Relaxed structures: Pm-3m K3OI(100) on Cmcm Ta3N5(110)

2 cells of K3OI(100) on 1 of Ta3N5(110), with [010] along [1-10]; the film is strained by +4.1% and −2.3% in the plane and −0.1% along its normal. The learned potential PET-MAD placed the film on the substrate, for up to three pairs of terminations. DFT then relaxed up to 6 Å on each side of the interface, with the rest of the substrate held and the rest of the film rigid, and the same atoms of each slab alone.

The interface (8 I, 24 K, 70 N, 8 O and 42 Ta atoms), relaxed in r2SCAN+rVV10:
152
Lattice="5.4743 0 0 0 10.272 0 0 0 57.6" pbc="T T F"
N 0.017 5.902 6.877
N 0.022 9.509 6.879
N 0.725 2.568 7.181
Ta 0.86 7.705 7.413
Ta 1.366 0.642 7.599
Ta 1.364 4.5 7.598
N 2.422 6.398 7.72
N 2.427 9.009 7.716
N 3.302 1.212 8.08
N 3.303 3.927 8.076
Ta 4.069 5.758 8.357
Ta 4.071 9.65 8.358
Ta 4.644 2.568 8.633
N 5.16 7.705 8.905
N 0.367 0.751 9.167
N 0.366 4.384 9.166
N 3.914 5.898 10.471
N 3.913 9.512 10.471
N 4.569 2.568 10.727
Ta 4.955 7.702 10.931
Ta 0.092 0.607 11.159
Ta 0.092 4.526 11.159
N 0.919 6.36 11.512
N 0.922 9.046 11.512
N 1.83 1.224 11.779
N 1.83 3.912 11.779
Ta 2.659 5.753 12.093
Ta 2.659 9.655 12.093
Ta 3.265 2.568 12.322
N 3.649 7.704 12.467
N 4.333 0.757 12.726
N 4.333 4.379 12.726
N 2.53 5.893 14.114
N 2.53 9.515 14.114
N 3.214 2.568 14.373
Ta 3.597 7.704 14.518
Ta 4.203 0.617 14.748
Ta 4.203 4.519 14.748
N 5.033 6.36 15.061
N 5.033 9.048 15.061
N 0.459 1.224 15.402
N 0.459 3.912 15.402
Ta 1.289 5.753 15.716
Ta 1.289 9.655 15.716
Ta 1.895 2.568 15.945
N 2.278 7.704 16.09
N 2.962 0.757 16.349
N 2.962 4.379 16.349
N 1.159 5.893 17.738
N 1.159 9.515 17.738
N 1.843 2.568 17.997
Ta 2.226 7.704 18.142
Ta 2.832 0.617 18.371
Ta 2.832 4.519 18.371
N 3.662 6.36 18.685
N 3.662 9.048 18.685
N 4.563 1.224 19.026
N 4.563 3.912 19.026
Ta 5.392 5.753 19.339
Ta 5.392 9.655 19.339
Ta 0.524 2.568 19.569
N 0.907 7.704 19.714
N 1.591 0.757 19.973
N 1.591 4.379 19.973
N 5.263 5.893 21.361
N 5.263 9.515 21.361
N 0.472 2.568 21.62
Ta 0.856 7.704 21.765
Ta 1.462 0.617 21.994
Ta 1.462 4.519 21.994
N 2.291 6.36 22.308
N 2.291 9.048 22.308
N 3.192 1.224 22.649
N 3.192 3.912 22.649
Ta 4.021 5.753 22.963
Ta 4.021 9.655 22.963
Ta 4.627 2.568 23.192
N 5.011 7.704 23.337
N 0.221 0.757 23.596
N 0.221 4.379 23.596
N 3.892 5.893 24.985
N 3.892 9.515 24.985
N 4.576 2.568 25.244
Ta 4.959 7.704 25.389
Ta 0.091 0.617 25.618
Ta 0.091 4.519 25.618
N 0.919 6.361 25.942
N 0.919 9.047 25.942
N 1.824 1.205 26.247
N 1.824 3.931 26.247
Ta 2.663 5.804 26.621
Ta 2.663 9.604 26.621
Ta 3.211 2.568 26.676
N 3.624 7.704 26.995
N 4.318 0.709 27.204
N 4.318 4.426 27.204
N 3.228 2.568 28.662
N 2.476 5.896 28.68
N 2.476 9.511 28.68
Ta 4.169 0.564 29.217
Ta 4.168 4.571 29.217
Ta 3.443 7.704 29.173
N 0.414 1.232 29.846
N 0.414 3.902 29.845
N 4.934 6.359 29.832
N 4.934 9.048 29.832
Ta 2.021 2.567 30.084
Ta 1.231 5.682 30.399
Ta 1.231 9.724 30.4
N 2.191 7.703 30.713
N 2.948 0.975 30.824
N 2.947 4.16 30.824
K 4.913 2.569 32.028
O 0.951 5.503 32.311
O 0.952 9.902 32.312
K 3.878 5.941 32.386
K 3.878 9.47 32.389
K 1.278 7.702 33.219
K 1.173 0.248 35.016
K 1.174 4.876 35.013
I 3.897 2.561 35.288
I 3.96 7.699 35.389
K 1.187 2.561 37.687
O 1.187 5.129 37.687
K 3.924 5.129 37.687
K 1.187 7.697 37.687
O 1.187 10.265 37.687
K 3.924 10.265 37.687
I 3.924 2.561 40.313
K 1.187 5.129 40.313
I 3.924 7.697 40.313
K 1.187 10.265 40.313
K 1.187 2.561 42.94
O 1.187 5.129 42.94
K 3.924 5.129 42.94
K 1.187 7.697 42.94
O 1.187 10.265 42.94
K 3.924 10.265 42.94
I 3.924 2.561 45.566
K 1.187 5.129 45.566
I 3.924 7.697 45.566
K 1.187 10.265 45.566
K 1.181 2.562 48.15
O 1.186 5.131 48.216
K 3.938 5.135 48.157
K 1.181 7.698 48.15
O 1.186 10.267 48.216
K 3.938 10.271 48.157
I 3.919 2.563 50.633
I 3.919 7.699 50.633
K 1.19 5.13 50.734
K 1.19 10.266 50.734

The strained slab of Pm-3m K3OI(100) alone (8 I, 24 K and 8 O atoms), relaxed in r2SCAN+rVV10:
40
Lattice="5.4743 0 0 0 10.272 0 0 0 32" pbc="T T F"
K 1.213 2.545 6.748
K 1.214 7.681 6.749
O 1.21 5.112 7.03
K 3.956 5.111 6.987
O 1.212 10.249 7.026
K 3.955 10.248 6.977
I 3.951 2.544 9.537
I 3.951 7.682 9.537
K 1.214 5.112 9.585
K 1.214 10.248 9.584
K 1.216 2.547 12.197
O 1.216 5.115 12.197
K 3.953 5.115 12.197
K 1.216 7.683 12.197
O 1.216 10.251 12.197
K 3.953 10.251 12.197
I 3.953 2.547 14.824
K 1.216 5.115 14.824
I 3.953 7.683 14.824
K 1.216 10.251 14.824
K 1.216 2.547 17.45
O 1.216 5.115 17.45
K 3.953 5.115 17.45
K 1.216 7.683 17.45
O 1.216 10.251 17.45
K 3.953 10.251 17.45
I 3.953 2.547 20.077
K 1.216 5.115 20.077
I 3.953 7.683 20.077
K 1.216 10.251 20.077
K 1.211 2.547 22.661
O 1.216 5.116 22.726
K 3.967 5.12 22.668
K 1.211 7.683 22.661
O 1.216 10.252 22.726
K 3.967 10.256 22.668
I 3.949 2.549 25.144
I 3.949 7.685 25.144
K 1.219 5.115 25.245
K 1.219 10.251 25.245

The interface (8 I, 24 K, 70 N, 8 O and 42 Ta atoms), relaxed in r2SCAN+rVV10:
152
Lattice="5.4743 0 0 0 10.272 0 0 0 60.48" pbc="T T F"
N 0.017 5.902 7.926
N 0.022 9.509 7.928
N 0.725 2.568 8.229
Ta 0.86 7.705 8.462
Ta 1.366 0.642 8.647
Ta 1.364 4.5 8.646
N 2.422 6.398 8.769
N 2.427 9.009 8.764
N 3.302 1.212 9.129
N 3.303 3.927 9.124
Ta 4.069 5.758 9.405
Ta 4.071 9.65 9.406
Ta 4.644 2.568 9.681
N 5.16 7.705 9.953
N 0.367 0.751 10.215
N 0.366 4.384 10.214
N 3.914 5.898 11.52
N 3.913 9.512 11.519
N 4.569 2.568 11.775
Ta 4.955 7.702 11.979
Ta 0.092 0.607 12.207
Ta 0.092 4.526 12.207
N 0.919 6.36 12.56
N 0.922 9.046 12.56
N 1.83 1.224 12.827
N 1.83 3.912 12.827
Ta 2.659 5.753 13.141
Ta 2.659 9.655 13.141
Ta 3.265 2.568 13.37
N 3.649 7.704 13.515
N 4.333 0.757 13.774
N 4.333 4.379 13.774
N 2.53 5.893 15.163
N 2.53 9.515 15.163
N 3.214 2.568 15.422
Ta 3.597 7.704 15.567
Ta 4.203 0.617 15.796
Ta 4.203 4.519 15.796
N 5.033 6.36 16.11
N 5.033 9.048 16.11
N 0.459 1.224 16.45
N 0.459 3.912 16.45
Ta 1.289 5.753 16.764
Ta 1.289 9.655 16.764
Ta 1.895 2.568 16.994
N 2.278 7.704 17.139
N 2.962 0.757 17.397
N 2.962 4.379 17.397
N 1.159 5.893 18.786
N 1.159 9.515 18.786
N 1.843 2.568 19.045
Ta 2.226 7.704 19.19
Ta 2.832 0.617 19.419
Ta 2.832 4.519 19.419
N 3.662 6.36 19.733
N 3.662 9.048 19.733
N 4.563 1.224 20.074
N 4.563 3.912 20.074
Ta 5.392 5.753 20.388
Ta 5.392 9.655 20.388
Ta 0.524 2.568 20.617
N 0.907 7.704 20.762
N 1.591 0.757 21.021
N 1.591 4.379 21.021
N 5.263 5.893 22.41
N 5.263 9.515 22.41
N 0.472 2.568 22.668
Ta 0.856 7.704 22.813
Ta 1.462 0.617 23.043
Ta 1.462 4.519 23.043
N 2.291 6.36 23.356
N 2.291 9.048 23.356
N 3.192 1.224 23.697
N 3.192 3.912 23.697
Ta 4.021 5.753 24.011
Ta 4.021 9.655 24.011
Ta 4.627 2.568 24.24
N 5.011 7.704 24.385
N 0.221 0.757 24.644
N 0.221 4.379 24.644
N 3.892 5.893 26.033
N 3.892 9.515 26.033
N 4.576 2.568 26.292
Ta 4.959 7.704 26.437
Ta 0.091 0.617 26.666
Ta 0.091 4.519 26.666
N 0.919 6.36 26.969
N 0.919 9.048 26.969
N 1.825 1.218 27.276
N 1.825 3.918 27.276
Ta 2.659 5.757 27.613
Ta 2.658 9.651 27.613
Ta 3.247 2.568 27.791
N 3.636 7.704 28.041
N 4.313 0.74 28.278
N 4.313 4.396 28.278
N 2.415 5.878 29.637
N 2.415 9.529 29.638
N 3.116 2.568 29.787
Ta 3.558 7.704 30.135
Ta 4.182 0.593 30.343
Ta 4.182 4.542 30.344
N 4.951 6.355 30.729
N 4.95 9.053 30.729
N 0.383 1.243 30.939
N 0.383 3.893 30.938
Ta 1.939 2.568 31.249
Ta 1.371 5.748 31.226
Ta 1.37 9.66 31.227
N 2.106 7.703 31.593
N 2.821 0.84 31.87
N 2.822 4.295 31.87
K 3.974 2.564 34.047
K 3.545 7.698 34.054
I 0.698 5.344 34.292
I 0.698 10.056 34.291
O 3.638 2.563 36.621
K 3.497 5.144 36.625
K 3.496 10.255 36.623
K 0.897 2.563 36.658
O 3.524 7.699 36.693
K 0.794 7.7 36.787
K 3.585 2.563 39.286
I 0.848 5.131 39.286
K 3.585 7.699 39.286
I 0.848 10.267 39.286
K 0.848 2.563 41.912
O 3.585 2.563 41.912
K 3.585 5.131 41.912
K 0.848 7.699 41.912
O 3.585 7.699 41.912
K 3.585 10.267 41.912
K 3.585 2.563 44.539
I 0.848 5.131 44.539
K 3.585 7.699 44.539
I 0.848 10.267 44.539
K 0.848 2.563 47.165
O 3.585 2.563 47.165
K 3.585 5.131 47.165
K 0.848 7.699 47.165
O 3.585 7.699 47.165
K 3.585 10.267 47.165
K 3.581 2.563 49.767
I 0.842 5.129 49.819
K 3.581 7.699 49.767
I 0.842 10.265 49.819
O 3.576 2.568 52.346
O 3.576 7.704 52.346
K 0.856 2.563 52.372
K 0.856 7.699 52.372
K 3.579 0.001 52.61
K 3.579 5.137 52.61

The strained slab of Pm-3m K3OI(100) alone (8 I, 24 K and 8 O atoms), relaxed in r2SCAN+rVV10:
40
Lattice="5.4743 0 0 0 10.272 0 0 0 32" pbc="T T F"
K 3.588 2.557 6.777
I 0.855 5.13 6.806
K 3.592 7.701 6.777
I 0.855 10.267 6.809
K 0.856 2.562 9.309
O 3.593 2.562 9.279
K 3.598 5.13 9.319
K 0.857 7.696 9.309
O 3.594 7.698 9.278
K 3.6 10.266 9.332
K 3.592 2.561 11.911
I 0.855 5.129 11.911
K 3.592 7.697 11.911
I 0.855 10.265 11.911
K 0.855 2.561 14.537
O 3.592 2.561 14.537
K 3.592 5.129 14.537
K 0.855 7.697 14.537
O 3.592 7.697 14.537
K 3.592 10.265 14.537
K 3.592 2.561 17.164
I 0.855 5.129 17.164
K 3.592 7.697 17.164
I 0.855 10.265 17.164
K 0.855 2.561 19.79
O 3.592 2.561 19.79
K 3.592 5.129 19.79
K 0.855 7.697 19.79
O 3.592 7.697 19.79
K 3.592 10.265 19.79
K 3.588 2.561 22.392
I 0.849 5.126 22.444
K 3.588 7.697 22.392
I 0.849 10.262 22.444
K 0.863 2.561 24.997
O 3.583 2.566 24.971
K 0.863 7.697 24.997
O 3.583 7.702 24.971
K 3.586 5.135 25.235
K 3.586 10.271 25.235
